Relaxed structures: P21/c ZrO2(111) on P-4m2 InGaAs2(100) [zincblende (110)]

1 cell of ZrO2(111) on 2 of InGaAs2(100), with [01-1] along [011]; the film is strained by +3.7% and −4.8% in the plane and +0.9% along its normal. The learned potential PET-MAD placed the film on the substrate, for up to three pairs of terminations. DFT then relaxed up to 6 Å on each side of the interface, with the rest of the substrate held and the rest of the film rigid, and the same atoms of each slab alone.

The interface (24 As, 12 Ga, 12 In, 56 O and 28 Zr atoms), relaxed in r2SCAN+rVV10:
132
Lattice="4.1287 5.929 0 -4.1287 5.929 0 0 0 57.6" pbc="T T F"
As -2.07 4.101 6.703
As 2.059 4.101 6.703
In -0.006 5.509 7.342
In -0.006 11.438 7.342
Ga -2.063 2.978 8.903
Ga 2.066 2.978 8.903
As 0 1.605 8.95
As 0 7.534 8.95
As -2.064 4.307 11.019
As 2.065 4.307 11.019
In 0.001 5.923 11.042
In 0.001 11.852 11.042
As 0 1.602 13.091
Ga -2.064 2.964 13.091
Ga 2.064 2.964 13.091
As 0 7.531 13.091
In 0 0 15.156
As -2.064 4.327 15.156
As 2.064 4.327 15.156
In 0 5.929 15.156
As 0 1.602 17.22
Ga -2.064 2.964 17.22
Ga 2.064 2.964 17.22
As 0 7.531 17.22
In 0 0 19.284
As -2.064 4.327 19.284
As 2.064 4.327 19.284
In 0 5.929 19.284
As 0 1.602 21.349
Ga -2.064 2.964 21.349
Ga 2.064 2.964 21.349
As 0 7.531 21.349
In 0 0 23.413
As -2.064 4.327 23.413
As 2.064 4.327 23.413
In 0 5.929 23.413
Ga 2.071 8.867 25.425
As -0.001 1.56 25.531
Ga 2.055 2.953 25.47
As 0 7.526 25.483
As -2.021 4.394 27.432
As 2.048 4.299 27.534
In 0.058 5.951 27.579
In -0.027 11.811 27.638
Ga 2.092 8.561 29.066
Ga -2.146 8.701 29.462
As 0.027 7.522 29.643
As -0.061 1.44 29.811
O 1.8 3.403 31.264
O -1.62 6.518 31.842
O 1.883 6.189 31.985
O 0.657 9.473 32.087
Zr 2.934 4.584 32.523
Zr 0.345 7.312 32.472
Zr 0.96 1.914 32.626
Zr -1.892 4.761 32.831
O -0.639 3.132 33.092
O -3.749 5.899 33.176
O -1.481 8.582 33.559
O -0.226 5.777 33.78
O 1.364 7.746 34.327
O 2.492 4.949 34.568
O -2.338 4.482 34.815
O 0.607 1.771 34.929
Zr -1.248 2.771 35.306
Zr -3.911 5.683 35.42
Zr 0.736 6.144 35.519
Zr -1.886 9.002 35.634
O 0.361 4.109 36.005
O -0.79 7.335 36.136
O 2.658 6.83 36.398
O -0.359 10.003 36.619
O -2.845 5.951 37.174
O -1.732 3.214 37.401
O 1.662 2.692 37.657
O 0.541 5.935 37.803
Zr -1.355 6.968 38.179
Zr 0.148 3.915 38.258
Zr 0.672 10.304 38.404
Zr 2.176 7.252 38.483
O 0.278 8.285 38.857
O 3.287 5.6 39.005
O -1.578 5.079 39.26
O -0.466 2.344 39.489
O 1.199 4.196 40.039
O -1.817 7.388 40.267
O 1.577 6.866 40.523
O 0.457 10.109 40.669
Zr 2.689 5.213 41.044
Zr 0.063 8.089 41.124
Zr 0.588 2.62 41.27
Zr -2.038 5.497 41.348
O 0.193 0.601 41.723
O -0.926 3.845 41.871
O -1.662 9.253 42.126
O -0.551 6.518 42.355
O 1.114 8.37 42.905
O 2.227 5.633 43.132
O -2.636 5.111 43.388
O 0.372 2.425 43.535
Zr -1.525 3.458 43.91
Zr -0.021 0.405 43.99
Zr 0.503 6.794 44.136
Zr 2.007 3.742 44.214
O 0.108 4.775 44.589
O -1.011 8.019 44.736
O 2.382 7.498 44.992
O -0.636 10.692 45.221
O -3.124 6.617 45.782
O -1.997 3.88 46.01
O 1.432 3.373 46.238
O 0.29 6.603 46.387
Zr -1.61 7.622 46.737
Zr -0.083 4.577 46.857
Zr 0.428 10.949 47.003
Zr 1.902 7.93 47.114
O 0.029 8.932 47.445
O 2.998 6.22 47.618
O -1.84 5.743 47.854
O -0.679 2.977 48.053
O 0.868 4.955 48.625
O -2.084 8.084 48.754
O 1.366 7.614 49.246
O 0.24 10.728 49.284
Zr 2.534 5.921 49.603
Zr -0.389 8.723 49.684
Zr 0.275 3.366 49.862
Zr -2.225 6.128 49.912
O 0.047 1.252 50.368
O -1.242 4.434 50.529
O 2.182 4.127 50.608
O -0.913 7.262 50.902

The strained slab of P21/c ZrO2(111) alone (56 O and 28 Zr atoms), relaxed in r2SCAN+rVV10:
84
Lattice="4.1287 5.929 0 -4.1287 5.929 0 0 0 33.6" pbc="T T F"
O 1.571 3.443 7.101
O -1.525 6.577 7.399
O 1.91 6.282 7.488
O 0.608 9.451 7.634
Zr 2.879 4.574 8.083
Zr 0.385 7.344 8.138
Zr 1.036 1.979 8.313
Zr -1.876 4.782 8.395
O -3.712 5.899 8.724
O -0.714 3.089 8.751
O -1.394 8.556 9.241
O -0.204 5.751 9.373
O 1.328 7.742 9.954
O 2.49 4.963 10.144
O -2.335 4.491 10.387
O 0.626 1.775 10.544
Zr -1.246 2.78 10.888
Zr -3.901 5.686 10.996
Zr 0.738 6.129 11.141
Zr -1.863 9.011 11.259
O 0.365 4.104 11.612
O -0.783 7.328 11.752
O 2.656 6.828 11.989
O -0.347 10.013 12.212
O -2.842 5.947 12.778
O -1.729 3.21 13.005
O 1.665 2.688 13.261
O 0.544 5.931 13.407
Zr -1.352 6.964 13.783
Zr 0.151 3.912 13.863
Zr 0.675 10.3 14.008
Zr 2.179 7.248 14.087
O 0.281 8.281 14.461
O 3.29 5.596 14.609
O -1.575 5.075 14.864
O -0.463 2.34 15.093
O 1.202 4.192 15.644
O -1.814 7.384 15.871
O 1.58 6.862 16.127
O 0.46 10.105 16.273
Zr 2.692 5.209 16.648
Zr 0.066 8.086 16.728
Zr 0.591 2.616 16.874
Zr -2.034 5.493 16.953
O 0.196 0.597 17.327
O -0.923 3.841 17.475
O -1.659 9.249 17.73
O -0.548 6.514 17.959
O 1.117 8.366 18.509
O 2.23 5.629 18.736
O -2.633 5.107 18.992
O 0.375 2.421 19.139
Zr -1.521 3.454 19.514
Zr -0.018 0.402 19.594
Zr 0.506 6.79 19.74
Zr 2.01 3.738 19.818
O 0.111 4.771 20.193
O -1.008 8.015 20.34
O 2.385 7.495 20.596
O -0.633 10.688 20.825
O -3.121 6.613 21.386
O -1.993 3.876 21.614
O 1.435 3.37 21.842
O 0.293 6.599 21.991
Zr -1.607 7.618 22.341
Zr -0.08 4.574 22.461
Zr 0.431 10.945 22.607
Zr 1.905 7.926 22.718
O 0.032 8.928 23.049
O 3.001 6.216 23.222
O -1.837 5.74 23.458
O -0.675 2.973 23.657
O 0.871 4.951 24.23
O -2.081 8.081 24.358
O 1.369 7.61 24.85
O 0.244 10.724 24.888
Zr 2.537 5.917 25.207
Zr -0.386 8.719 25.288
Zr 0.278 3.362 25.466
Zr -2.222 6.125 25.517
O 0.05 1.248 25.972
O -1.239 4.43 26.133
O 2.185 4.124 26.212
O -0.91 7.259 26.506

The interface (24 As, 12 Ga, 12 In, 56 O and 28 Zr atoms), relaxed in r2SCAN+rVV10:
132
Lattice="4.1287 5.929 0 -4.1287 5.929 0 0 0 57.6" pbc="T T F"
As -0.004 1.472 6.733
As -0.004 7.401 6.733
Ga -2.068 8.5 7.502
Ga 2.061 8.5 7.502
In 0.001 0.029 8.968
In 0.001 5.958 8.968
As -2.065 4.346 9.163
As 2.063 4.346 9.163
As 0.002 1.565 11.139
As 0.002 7.494 11.139
Ga -2.063 8.873 11.204
Ga 2.066 8.873 11.204
In 0 0 13.24
As -2.064 4.327 13.24
As 2.064 4.327 13.24
In 0 5.929 13.24
As 0 1.602 15.304
Ga -2.064 2.964 15.304
Ga 2.064 2.964 15.304
As 0 7.531 15.304
In 0 0 17.369
As -2.064 4.327 17.369
As 2.064 4.327 17.369
In 0 5.929 17.369
As 0 1.602 19.433
Ga -2.064 2.964 19.433
Ga 2.064 2.964 19.433
As 0 7.531 19.433
In 0 0 21.497
As -2.064 4.327 21.497
As 2.064 4.327 21.497
In 0 5.929 21.497
As 0 1.602 23.562
Ga -2.064 2.964 23.562
Ga 2.064 2.964 23.562
As 0 7.531 23.562
As -2.077 4.292 25.637
As 2.084 4.375 25.579
In -0.024 5.921 25.635
In -4.095 5.955 25.638
Ga 2.116 3.054 27.643
As 0.045 1.718 27.663
As -0.069 7.489 27.741
Ga 2.001 8.832 27.696
In -3.928 5.822 29.449
In -0.101 5.57 29.531
As 2.156 4.419 29.65
As -2.166 4.022 29.832
O -0.07 2.881 31.517
O -3.255 6.155 31.702
O 0.199 5.801 31.779
O -0.978 8.837 32.152
Zr 1.294 3.998 32.368
Zr -1.316 6.838 32.578
Zr 0.64 10.137 32.695
Zr -0.652 1.437 32.758
O 2.93 5.348 33.087
O 1.768 8.457 33.171
O 1.105 2.062 33.631
O -1.915 5.213 33.726
O -0.306 7.144 34.337
O 0.847 4.417 34.495
O 0.133 9.832 34.739
O 3.113 7.14 34.937
Zr 2.721 5.109 35.35
Zr 1.223 8.155 35.275
Zr -0.901 5.551 35.523
Zr 0.633 2.531 35.632
O -1.281 3.54 35.979
O -2.416 6.769 36.124
O 1.002 6.261 36.371
O 2.141 3.522 36.583
O -0.356 11.315 37.15
O 0.756 8.578 37.377
O 0.022 2.127 37.633
O -1.099 5.37 37.779
Zr -1.492 3.35 38.234
Zr -2.995 6.402 38.154
Zr -0.968 9.739 38.38
Zr 0.536 6.686 38.459
O -1.362 7.72 38.833
O 1.647 5.035 38.981
O 0.911 10.443 39.236
O 2.022 7.707 39.465
O -0.441 3.631 40.015
O -3.457 6.823 40.242
O -0.063 6.301 40.498
O -1.183 9.544 40.645
Zr 1.049 4.647 41.02
Zr -1.577 7.524 41.1
Zr -1.052 2.054 41.246
Zr 0.451 10.86 41.324
O 2.682 5.965 41.699
O 1.562 9.209 41.847
O 0.826 2.759 42.102
O -2.191 5.952 42.331
O -0.526 7.805 42.881
O 0.587 5.068 43.108
O -0.148 10.475 43.364
O -1.268 1.859 43.511
Zr 0.964 8.821 43.886
Zr 2.468 5.769 43.966
Zr -1.137 6.229 44.112
Zr 0.367 3.176 44.19
O -1.532 4.21 44.565
O -2.651 7.454 44.712
O 0.742 6.933 44.968
O 1.853 4.197 45.197
O 3.494 6.052 45.758
O 0.492 9.243 45.986
O -0.208 2.808 46.214
O -1.351 6.037 46.363
Zr -3.25 7.057 46.713
Zr -1.723 4.012 46.833
Zr 2.917 4.455 46.979
Zr 0.262 7.365 47.09
O -1.611 8.366 47.421
O 1.358 5.654 47.594
O -3.48 5.178 47.83
O 1.81 8.34 48.029
O -0.772 4.389 48.601
O 0.405 1.59 48.73
O -0.274 7.048 49.221
O 2.729 4.234 49.26
Zr 0.893 5.355 49.579
Zr -2.029 8.158 49.66
Zr -1.365 2.801 49.838
Zr -3.865 5.563 49.888
O 2.535 6.615 50.344
O 1.246 9.798 50.504
O 0.542 3.562 50.584
O -2.553 6.697 50.878
